Relaxed structures from a DFT study of interstitial C near the interface of SiO2 on 4H-SiC(1-100)

They can include metastable forms and reference structures, such as a clean host or a free molecule. Learned potentials proposed many of the starting structures, and made any amorphous part.

A periodic cell (C81H4O69Si112, charge -2), relaxed in r2SCAN:
266
Lattice="12.3112 0 0 0 10.0772 0 -0.1149 0.7693 25.09" pbc="T T T"
C 4.61 7.188 0.15
Si 7.629 5.164 0.179
Si 4.532 5.273 0.166
C 7.767 7.068 0.2
C 1.494 7.179 0.232
H 3.039 10.022 0.164
Si 10.752 5.138 0.347
Si 1.482 5.288 0.308
C 10.747 7.03 0.37
C 6.079 4.572 1.039
Si 6.1 2.687 1.129
Si 3.031 2.776 1.111
C 9.155 4.535 1.119
Si 3.06 7.757 1.129
Si 6.168 7.767 1.053
Si 12.299 2.645 1.151
Si 9.187 2.69 1.221
C 12.304 4.531 1.165
C 3.038 4.671 1.173
Si 9.218 7.752 1.199
Si 12.285 7.755 1.184
C 3.047 9.624 1.188
C 9.195 9.648 1.173
C 12.237 9.633 1.185
C 6.171 9.65 1.151
Si 1.504 0.188 2.037
Si 4.596 0.198 2.018
C 1.534 2.081 2.013
C 4.555 2.096 1.988
Si 7.667 0.183 2.088
Si 10.727 0.18 2.094
C 7.633 2.08 2.056
C 10.747 2.075 2.059
C 6.152 7.11 2.844
Si 3.048 5.243 2.943
Si 6.113 5.21 2.872
Si 9.182 5.204 2.916
Si 12.285 5.193 2.946
C 3.057 7.131 2.909
C 9.21 7.101 2.943
C 12.289 7.095 2.936
Si 1.518 2.698 3.806
Si 4.572 2.702 3.79
Si 7.648 2.697 3.825
Si 10.746 2.694 3.829
C 1.514 4.588 3.829
C 4.588 4.593 3.793
C 7.644 4.586 3.792
C 10.73 4.582 3.807
Si 1.516 7.739 3.824
Si 4.606 7.745 3.781
Si 7.665 7.728 3.814
Si 10.75 7.724 3.839
C 1.504 9.627 3.808
C 4.597 9.633 3.791
C 7.668 9.616 3.837
C 10.739 9.613 3.844
Si 3.05 0.176 4.696
Si 6.122 0.179 4.71
Si 9.204 0.173 4.733
Si 12.285 0.175 4.721
C -0.02 2.073 4.689
C 3.048 2.072 4.68
C 6.105 2.073 4.681
C 9.199 2.07 4.692
Si 1.506 5.216 5.615
Si 4.589 5.218 5.582
Si 7.656 5.214 5.589
Si 10.736 5.213 5.6
C 1.512 7.111 5.595
C 4.598 7.114 5.558
C 7.665 7.108 5.582
C 10.746 7.105 5.601
Si -0.026 2.692 6.476
Si 3.044 2.695 6.464
Si 6.112 2.692 6.467
Si 9.204 2.691 6.475
C 3.052 4.587 6.48
C 6.115 4.581 6.459
C 9.201 4.583 6.471
C 12.27 4.584 6.488
Si -0.03 7.731 6.505
Si 3.059 7.733 6.479
Si 6.13 7.736 6.478
Si 9.206 7.732 6.495
C -0.027 9.619 6.485
C 3.048 9.619 6.463
C 6.125 9.623 6.472
C 9.21 9.619 6.491
C 1.515 2.068 7.342
C 4.567 2.069 7.335
C 7.656 2.068 7.318
C 10.753 2.072 7.338
Si 1.512 10.251 7.377
Si 4.582 10.251 7.362
Si 7.668 10.254 7.376
Si 10.75 10.253 7.394
Si 6.119 5.21 8.246
C 6.136 7.105 8.237
Si 3.052 5.213 8.281
Si 9.202 5.212 8.271
Si 12.258 5.21 8.29
C -0.037 7.103 8.277
C 3.061 7.106 8.252
C 9.207 7.106 8.259
Si 1.502 2.681 9.133
Si 4.566 2.692 9.119
Si 7.671 2.685 9.105
Si 10.742 2.688 9.136
C 1.495 4.574 9.137
C 7.652 4.581 9.096
Si 1.516 7.731 9.15
Si 4.613 7.726 9.146
C 1.508 9.616 9.145
C 4.588 9.611 9.118
C 7.676 9.619 9.134
C 4.596 4.582 9.16
C 10.721 4.587 9.199
Si 7.671 7.738 9.156
Si 10.729 7.729 9.191
C 10.754 9.613 9.16
C 6.101 2.067 9.912
C 9.21 2.065 9.929
C 3.028 2.049 10.019
C -0.018 2.077 9.997
Si 3.056 10.228 10.029
Si 6.133 10.266 10.001
Si -0.032 10.256 10.075
Si 9.218 10.273 10.057
Si 1.483 5.204 10.916
Si 7.645 5.208 10.87
C 1.526 7.101 10.914
C 4.647 7.094 10.923
C 7.672 7.109 10.923
Si 4.646 5.193 10.983
Si 10.698 5.211 11.044
C 10.715 7.107 10.988
Si 6.183 2.63 11.69
C 6.126 9.648 11.746
Si 9.216 2.595 11.785
Si 3.018 2.681 11.801
Si 12.195 2.669 11.81
C 9.1 4.496 11.798
C 3.031 4.563 11.755
Si -0.024 7.735 11.799
Si 3.102 7.689 11.78
Si 6.163 7.798 11.811
C 3.075 9.574 11.806
C 9.233 9.624 11.821
C 6.197 4.539 11.854
C -0.044 4.597 11.898
Si 9.175 7.785 11.868
C -0.01 9.587 11.864
C 7.667 2.006 12.427
C 10.73 2.008 12.558
C 4.583 2.076 12.586
Si 7.676 10.345 12.625
C 1.463 2.027 12.692
Si 1.547 10.199 12.687
Si 4.619 10.267 12.662
Si 10.749 10.318 12.752
O 8.659 4.737 13.202
O 3.246 6.907 13.234
O -0.007 7.049 13.293
Si 3.025 5.298 13.443
O 6.34 7.507 13.437
O 8.942 7.46 13.489
Si 7.07 4.436 13.591
Si 0.108 5.447 13.587
C 1.09 2.457 14.087
H 0.137 3.014 14.141
O 7.629 9.675 14.14
H 4.635 9.795 14.063
Si 4.805 2.928 14.174
O 1.594 5.131 14.181
O 1.71 9.63 14.198
O 4.127 4.452 14.279
Si 7.641 8.056 14.305
O 10.838 9.766 14.331
O 6.383 3.169 14.408
O 11.408 5.125 14.81
O 6.844 5.444 14.873
O 1.621 2.156 15.129
O 4.228 2.123 15.44
Si 1.738 8.986 15.665
O 2.793 7.746 15.752
O 7.66 7.848 15.928
Si 11.191 9.428 15.862
O 0.221 8.503 15.989
Si 6.151 5.267 16.333
Si 11.322 4.713 16.362
O 11.026 3.129 16.482
O 5.116 6.515 16.46
O 9.965 8.734 16.639
O 11.559 0.643 16.761
Si 4.153 2.918 16.844
Si 4.003 7.596 16.823
O 2.237 10.077 16.775
O 5.418 3.915 16.881
O 2.906 3.922 17.048
O 10.093 5.485 17.061
O 4.617 9.107 17.084
O 0.416 4.973 17.171
Si 8.506 8.387 17.221
O 7.379 5.273 17.36
Si 11.706 2.047 17.465
Si 3.562 10.219 17.7
Si 1.517 3.971 17.837
O 4.106 1.661 17.891
O 0.907 2.471 17.86
Si 8.792 5.572 18.014
O 7.765 9.666 17.969
O 3.277 7.171 18.221
O 8.677 7.183 18.345
O 10.972 2.104 18.913
O 8.936 4.41 19.17
O 3.212 9.67 19.199
O 1.858 4.416 19.362
Si 3.346 8.087 19.549
Si 8.021 10.232 19.491
O 9.59 9.814 19.629
O 7.899 1.818 19.78
O 4.818 7.83 20.163
Si 8.581 3.278 20.305
O 11.7 8.186 20.34
Si 11.28 2.177 20.497
O 2.093 7.669 20.465
O 7.024 9.352 20.489
Si 10.68 9.401 20.739
Si 1.22 4.37 20.838
O 0.206 3.113 20.945
O 11.546 0.667 21.048
O 9.919 2.814 21.103
O 0.406 5.767 21.051
Si 0.623 7.375 21.055
Si 6.122 8.098 21.068
O 6.942 6.7 21.227
O 7.786 4.196 21.429
O 2.432 4.149 21.931
O 9.692 8.992 21.947
Si 7.806 5.665 22.147
O 9.249 6.439 22.336
O 5.511 8.344 22.544
O 0.619 7.909 22.569
Si 9.387 7.901 23.063
O 2.941 8.961 23.111
Si 2.739 4.51 23.477
Si 1.409 8.791 23.645
Si 4.478 8.926 23.616
O 4.092 5.421 23.74
O 7.316 5.482 23.697
O 0.776 10.307 23.681
O 4.961 10.496 23.734
O 7.646 0.893 23.851
O 10.495 0.865 23.885
O 1.455 5.423 23.895
O 8.011 8.245 23.899
H 10.693 5.496 24.025
O 10.663 8.125 24.043
O 2.859 3.26 24.548
Si 11.984 1.033 24.561
Si 6.172 1.113 24.551
Si 9.07 1.198 24.598
O 5.963 2.724 24.733
O -0.093 2.653 24.754
O 9.078 2.821 24.805

A periodic cell (C81H4O69Si112, charge -3, net moment 1 μB), relaxed in r2SCAN:
266
Lattice="12.3112 0 0 0 10.0772 0 -0.1149 0.7693 25.09" pbc="T T T"
Si 4.488 5.285 0.207
Si 7.561 5.264 0.176
C 1.417 7.183 0.22
C 4.537 7.181 0.223
H 2.993 10.013 0.183
Si 10.665 5.154 0.307
Si 1.419 5.294 0.303
C 10.595 7.045 0.287
C 7.592 7.04 0.399
Si 6.043 2.693 1.132
Si 2.973 2.783 1.123
C 9.098 4.544 1.118
C 6.017 4.564 1.053
Si 6.12 7.728 1.125
Si 2.99 7.754 1.138
Si 12.168 7.755 1.113
Si 9.122 2.707 1.212
Si 12.228 2.66 1.15
C 12.231 4.549 1.157
C 2.968 4.673 1.19
Si 9.056 7.719 1.151
C 2.982 9.625 1.211
C 6.104 9.638 1.204
C 9.134 9.641 1.196
C 12.167 9.638 1.185
Si 1.433 0.19 2.033
Si 4.538 0.194 2.034
C 1.465 2.087 2.022
C 4.491 2.095 2.009
Si 7.609 0.183 2.097
Si 10.655 0.177 2.094
C 7.577 2.084 2.071
C 10.685 2.079 2.069
Si 6.052 5.226 2.87
Si 9.119 5.226 2.893
Si 12.214 5.202 2.93
C 2.978 7.134 2.934
C 6.038 7.117 2.946
C 12.205 7.103 2.905
Si 2.984 5.248 2.95
C 9.153 7.115 2.965
Si 1.455 2.704 3.806
Si 4.511 2.706 3.796
Si 7.593 2.707 3.821
Si 10.686 2.702 3.825
C 1.446 4.594 3.839
C 4.523 4.594 3.813
C 7.589 4.592 3.801
C 10.67 4.588 3.815
Si 1.436 7.741 3.805
Si 4.524 7.746 3.82
Si 7.599 7.722 3.819
Si 10.679 7.726 3.827
C 1.438 9.631 3.819
C 4.527 9.637 3.825
C 7.611 9.619 3.861
C 10.683 9.618 3.859
Si 2.985 0.179 4.701
Si 6.066 0.18 4.713
Si 9.147 0.174 4.732
Si 12.224 0.179 4.719
C 2.982 2.076 4.701
C 6.05 2.076 4.696
C 9.144 2.073 4.707
C 12.232 2.076 4.705
Si 1.45 5.219 5.612
Si 4.533 5.22 5.587
Si 7.607 5.219 5.581
Si 10.686 5.217 5.591
C 1.451 7.113 5.602
C 4.528 7.115 5.606
C 7.615 7.11 5.608
C 10.701 7.108 5.614
Si 2.989 2.697 6.473
Si 6.064 2.694 6.465
Si 9.158 2.693 6.473
Si 12.236 2.695 6.476
C 2.996 4.587 6.499
C 6.068 4.583 6.472
C 9.155 4.584 6.481
C 12.22 4.585 6.503
Si 2.997 7.733 6.491
Si 6.078 7.734 6.484
Si 9.159 7.73 6.493
Si 12.23 7.731 6.504
C 2.991 9.622 6.485
C 6.076 9.624 6.491
C 9.164 9.619 6.507
C 12.236 9.62 6.499
C 4.521 2.071 7.347
C 7.614 2.068 7.336
C 1.457 2.069 7.374
C 10.709 2.071 7.357
Si 10.706 10.249 7.391
Si 1.46 10.251 7.383
Si 4.535 10.252 7.364
Si 7.623 10.251 7.376
Si 6.081 5.21 8.244
Si 3.011 5.212 8.286
Si 9.164 5.211 8.265
Si 12.221 5.209 8.288
C 3.013 7.106 8.279
C 6.097 7.105 8.256
C 9.17 7.104 8.271
C 12.239 7.102 8.292
Si 4.534 2.694 9.117
Si 7.632 2.683 9.105
Si 10.709 2.69 9.133
C 7.618 4.578 9.107
C 4.551 9.613 9.132
C 7.641 9.617 9.149
Si 1.461 2.68 9.152
C 1.452 4.571 9.16
C 4.562 4.584 9.174
C 10.686 4.582 9.21
Si 1.476 7.727 9.164
Si 4.576 7.725 9.153
Si 7.634 7.733 9.157
Si 10.694 7.719 9.186
C 1.47 9.616 9.166
C 10.723 9.606 9.171
C 6.068 2.067 9.93
C 9.191 2.05 9.944
C 2.999 2.054 10.027
Si 3.025 10.232 10.033
Si 6.096 10.263 10.008
Si 9.186 10.252 10.05
C 12.241 2.067 10.053
Si 12.249 10.239 10.08
Si 1.462 5.207 10.928
Si 7.616 5.212 10.867
C 1.493 7.103 10.941
C 4.623 7.098 10.938
C 7.647 7.112 10.934
Si 4.624 5.199 10.987
Si 10.673 5.205 11.038
C 10.686 7.097 10.991
Si 6.156 2.633 11.704
Si 9.136 2.602 11.739
Si 3.029 2.701 11.794
Si 12.21 2.689 11.836
C 9.076 4.49 11.794
C 3.012 4.579 11.771
Si 3.082 7.692 11.79
Si 12.248 7.717 11.809
Si 6.141 7.795 11.831
C 3.053 9.576 11.811
C 6.101 9.646 11.759
C 9.223 9.624 11.831
C 6.181 4.545 11.867
C 12.243 4.592 11.924
Si 9.151 7.772 11.868
C -0.043 9.577 11.891
C 7.641 1.993 12.441
C 10.686 2.034 12.649
C 4.566 2.083 12.601
Si 7.649 10.332 12.634
C 1.475 2.003 12.68
Si 1.535 10.159 12.706
Si 4.598 10.271 12.677
Si 10.732 10.249 12.788
O 8.659 4.706 13.201
O 3.235 6.938 13.255
O 12.233 7.051 13.31
Si 3.013 5.327 13.459
O 6.338 7.503 13.455
O 8.939 7.454 13.487
Si 7.059 4.452 13.603
Si 0.086 5.454 13.612
H 10.608 2.454 13.66
C 1.105 2.2 14.075
O 7.629 9.663 14.145
H 4.618 9.802 14.077
Si 4.782 2.955 14.184
O 1.579 5.195 14.182
O 1.795 9.666 14.238
O 4.13 4.487 14.271
Si 7.645 8.043 14.33
O 6.365 3.18 14.396
O 10.857 9.817 14.373
O 11.396 5.067 14.812
O 6.91 5.445 14.891
O 1.556 2.694 15.051
O 4.181 2.155 15.437
Si 1.84 9.012 15.726
O 2.862 7.754 15.874
O 7.713 7.842 15.942
Si 11.255 9.412 15.898
O 0.311 8.535 15.977
Si 11.344 4.67 16.381
Si 6.222 5.291 16.365
O 5.204 6.548 16.429
O 11.057 3.081 16.451
O 10.066 8.601 16.582
O 11.559 0.613 16.831
O 5.473 3.925 16.843
O 2.334 10.136 16.799
Si 4.197 2.949 16.857
Si 4.134 7.634 16.905
O 2.966 3.967 17.044
O 4.718 9.172 17.042
O 10.125 5.434 17.086
O 0.445 4.942 17.163
Si 8.603 8.361 17.228
O 7.443 5.259 17.389
Si 11.752 2.046 17.482
Si 3.674 10.243 17.744
O 0.985 2.443 17.767
Si 1.57 3.955 17.824
O 4.187 1.703 17.898
O 7.985 9.7 17.921
Si 8.846 5.555 18.08
O 3.594 7.215 18.365
O 8.758 7.172 18.355
O 11.076 2.223 18.931
O 9.001 4.43 19.247
O 3.395 9.688 19.234
O 1.938 4.359 19.339
Si 8.25 10.232 19.475
O 9.854 9.85 19.558
O 8.086 1.817 19.699
Si 3.763 8.148 19.709
O -0.004 8.425 19.977
Si 8.659 3.243 20.349
O 5.237 8.049 20.253
O 7.264 9.413 20.432
Si 11.381 2.239 20.527
Si 11.081 9.393 20.517
O 2.526 7.668 20.647
Si 1.309 4.45 20.821
O 0.603 5.908 20.909
O 11.755 0.732 20.991
O 0.243 3.247 20.975
Si 0.953 7.5 20.951
O 10.005 2.798 21.149
O 6.921 6.487 21.202
Si 6.585 8.13 21.379
O 7.783 4.027 21.478
O 10.406 8.506 21.625
O 2.488 4.195 21.932
Si 7.807 5.53 22.164
O 9.312 6.195 22.262
O 0.677 7.98 22.471
O 7.927 8.368 22.496
Si 9.401 7.799 22.648
O 5.484 8.229 22.634
O 2.936 9.005 23.189
Si 2.728 4.531 23.496
Si 1.396 8.815 23.636
O 7.327 5.42 23.727
Si 4.487 8.879 23.662
O 0.725 10.318 23.697
O 4.062 5.436 23.781
O 4.939 10.465 23.759
O 7.601 0.852 23.888
O 10.439 0.857 23.877
O 1.416 5.42 23.892
H 10.655 5.46 24.007
O 10.291 8.164 23.986
Si 11.92 1.04 24.56
Si 6.132 1.073 24.591
Si 9.018 1.173 24.617
O 2.815 3.27 24.562
O 5.912 2.69 24.763
O 12.156 2.66 24.76
O 9.031 2.801 24.817

A periodic cell (C81H4O69Si112, charge -4), relaxed in r2SCAN:
266
Lattice="12.3112 0 0 0 10.0772 0 -0.1149 0.7693 25.09" pbc="T T T"
Si 4.498 5.311 0.213
Si 7.576 5.287 0.181
C 1.432 7.205 0.225
C 4.545 7.206 0.241
H 3.003 10.039 0.192
Si 10.681 5.178 0.317
Si 1.433 5.317 0.308
C 10.614 7.068 0.292
C 7.604 7.062 0.409
Si 6.055 2.719 1.137
Si 2.986 2.809 1.129
C 6.029 4.59 1.055
C 9.112 4.57 1.123
Si 6.133 7.753 1.137
Si 12.184 7.78 1.122
Si 9.137 2.733 1.215
Si 12.242 2.682 1.155
C 12.246 4.572 1.162
C 2.981 4.699 1.195
Si 9.07 7.744 1.154
Si 3.001 7.78 1.151
C 2.994 9.651 1.22
C 6.117 9.664 1.212
C 9.148 9.668 1.202
C 12.183 9.662 1.191
Si 1.446 0.217 2.045
Si 4.55 0.221 2.045
C 1.478 2.114 2.027
C 4.504 2.123 2.013
Si 7.623 0.211 2.105
Si 10.67 0.204 2.101
C 7.592 2.112 2.071
C 10.699 2.106 2.071
Si 12.229 5.231 2.938
Si 6.065 5.256 2.876
Si 9.134 5.256 2.898
C 12.22 7.132 2.912
C 2.99 7.163 2.944
Si 2.996 5.277 2.958
C 6.051 7.148 2.955
C 9.169 7.146 2.968
Si 1.467 2.735 3.814
Si 4.525 2.737 3.802
Si 7.608 2.738 3.823
Si 10.699 2.734 3.829
C 1.459 4.625 3.843
C 4.536 4.625 3.816
C 7.602 4.624 3.801
C 10.683 4.62 3.817
Si 1.448 7.772 3.82
Si 4.536 7.776 3.833
Si 7.614 7.754 3.827
Si 10.693 7.758 3.837
C 1.45 9.662 3.829
C 4.54 9.668 3.834
C 10.698 9.65 3.866
C 7.626 9.651 3.868
Si 2.997 0.211 4.717
Si 6.08 0.212 4.724
Si 9.163 0.208 4.744
Si 12.237 0.212 4.735
C 2.995 2.108 4.704
C 6.067 2.108 4.693
C 9.159 2.107 4.708
C 12.243 2.11 4.709
Si 1.462 5.253 5.621
Si 4.545 5.254 5.595
Si 7.62 5.254 5.585
Si 10.699 5.253 5.597
C 1.462 7.148 5.612
C 4.539 7.15 5.615
C 7.629 7.146 5.611
C 10.715 7.145 5.621
Si 3 2.731 6.479
Si 6.081 2.73 6.463
Si 9.173 2.732 6.477
Si 12.245 2.733 6.484
C 3.009 4.623 6.5
C 6.083 4.619 6.469
C 9.165 4.622 6.48
C 12.23 4.623 6.502
Si 3.007 7.768 6.51
Si 6.092 7.77 6.493
Si 9.172 7.769 6.503
Si 12.243 7.769 6.521
C 3.002 9.657 6.5
C 6.09 9.659 6.499
C 9.182 9.658 6.516
C 12.25 9.658 6.514
C 4.543 2.105 7.332
C 7.63 2.106 7.333
C 1.463 2.107 7.37
C 10.717 2.114 7.364
Si 1.471 10.291 7.41
Si 4.547 10.287 7.382
Si 7.639 10.288 7.386
Si 10.723 10.293 7.417
Si 6.094 5.247 8.248
Si 3.022 5.248 8.295
Si 9.173 5.255 8.268
Si 12.229 5.253 8.293
C 3.022 7.144 8.292
C 6.11 7.143 8.258
C 9.183 7.148 8.275
C 12.249 7.147 8.306
Si 4.551 2.729 9.1
Si 7.647 2.729 9.103
C 7.63 4.623 9.111
C 4.559 9.647 9.149
Si 1.465 2.719 9.155
Si 10.725 2.735 9.15
C 1.459 4.614 9.152
C 4.58 4.62 9.163
C 10.69 4.632 9.201
Si 1.486 7.772 9.194
Si 4.589 7.763 9.165
Si 7.646 7.768 9.168
Si 10.703 7.779 9.2
C 1.479 9.658 9.194
C 7.66 9.651 9.155
C 10.748 9.661 9.198
C 6.093 2.086 9.908
C 3.023 2.087 9.966
C 9.193 2.091 9.952
Si 6.111 10.291 10.009
C 12.247 2.127 10.071
Si 3.026 10.272 10.075
Si 9.204 10.297 10.063
Si -0.028 10.299 10.155
Si 7.616 5.244 10.895
Si 1.465 5.255 10.925
C 4.653 7.138 10.937
C 7.655 7.155 10.945
Si 4.645 5.233 10.991
Si 10.665 5.288 11.02
C 1.501 7.146 10.967
C 10.671 7.178 10.992
Si 2.992 2.726 11.724
Si 6.125 2.676 11.661
Si 9.182 2.666 11.735
C 3.031 4.617 11.719
C 9.103 4.541 11.784
Si 3.114 7.698 11.817
Si 6.157 7.841 11.842
Si 12.241 7.751 11.845
C 3.081 9.582 11.85
C 6.143 9.714 11.776
Si 12.239 2.828 11.868
C 6.184 4.539 11.857
C 12.206 4.703 11.875
Si 9.146 7.849 11.881
C 9.223 9.719 11.862
C -0.004 9.606 11.96
C 4.54 2.103 12.527
C 7.648 2.173 12.537
C 1.484 2.324 12.592
C 10.715 2.097 12.668
Si 4.603 10.312 12.67
Si 7.659 10.438 12.693
Si 10.775 10.306 12.828
Si 1.618 9.947 12.956
O 8.707 4.731 13.188
O 3.307 6.891 13.25
O 12.167 7.043 13.329
Si 3.003 5.297 13.429
O 6.329 7.534 13.468
O 8.928 7.525 13.497
Si 7.165 4.104 13.588
Si 0.066 5.447 13.595
C 1.35 1.509 13.743
H 10.639 2.521 13.678
Si 4.671 2.913 14.14
H 4.646 9.884 14.085
O 1.563 5.17 14.157
O 1.825 8.867 14.172
O 7.617 9.722 14.18
O 4.103 4.462 14.259
Si 7.621 8.088 14.33
O 10.827 9.818 14.407
O 6.237 2.988 14.462
O 0.65 1.72 14.747
O 11.387 5.01 14.795
O 6.975 5.175 14.864
O 3.927 2.13 15.336
Si 1.77 8.658 15.759
O 7.617 7.824 15.932
Si 11.193 9.37 15.928
O 2.716 7.381 16.134
O 0.197 8.431 16.08
Si 6.225 5.065 16.301
Si 11.3 4.605 16.355
O 5.191 6.319 16.364
O 10.965 3.026 16.468
O 9.972 8.537 16.543
O 2.322 9.915 16.649
Si 4.122 2.813 16.796
O 5.447 3.723 16.834
O 11.405 0.52 16.957
Si 4.134 7.361 16.952
O 4.679 8.925 16.953
O 2.945 3.883 17.071
O 10.092 5.398 17.059
O 0.402 4.857 17.152
Si 8.529 8.31 17.213
O 7.407 5.104 17.385
Si 11.713 1.988 17.456
O 0.975 2.343 17.625
Si 3.642 10.038 17.6
O 4.15 1.501 17.755
Si 1.522 3.861 17.797
O 7.954 9.654 17.945
Si 8.804 5.487 18.043
O 8.665 7.101 18.32
O 3.804 6.981 18.487
O 11.157 2.268 18.953
O 3.354 9.518 19.105
O 9.008 4.404 19.247
O 1.841 4.231 19.337
O 9.87 9.842 19.549
Si 8.262 10.213 19.477
O 8.09 1.8 19.692
Si 3.81 8.06 19.719
O 0.025 8.414 19.976
Si 8.66 3.226 20.347
O 5.253 8.121 20.341
O 7.307 9.413 20.478
Si 11.1 9.38 20.502
Si 11.391 2.231 20.552
O 2.552 7.614 20.653
Si 1.288 4.419 20.837
O 0.609 5.893 20.904
O 11.767 0.715 20.993
Si 0.975 7.482 20.951
O 0.222 3.234 21.095
O 9.995 2.762 21.156
O 6.935 6.499 21.227
Si 6.614 8.144 21.426
O 7.794 4.026 21.48
O 10.428 8.484 21.608
O 2.499 4.21 21.931
Si 7.825 5.528 22.171
O 9.334 6.187 22.267
O 0.706 7.981 22.468
O 7.964 8.366 22.532
Si 9.436 7.791 22.652
O 5.537 8.23 22.707
O 2.956 9.018 23.189
Si 2.738 4.554 23.495
Si 1.413 8.826 23.635
O 7.349 5.428 23.736
Si 4.503 8.899 23.682
O 0.736 10.328 23.697
O 4.071 5.463 23.784
O 4.949 10.489 23.766
O 7.612 0.876 23.895
O 10.453 0.874 23.884
O 1.427 5.441 23.895
H 10.673 5.483 24.017
O 10.333 8.17 23.982
Si 6.144 1.097 24.599
Si 11.937 1.058 24.565
Si 9.032 1.197 24.623
O 2.828 3.296 24.565
O 5.923 2.714 24.766
O 12.173 2.679 24.764
O 9.048 2.825 24.818
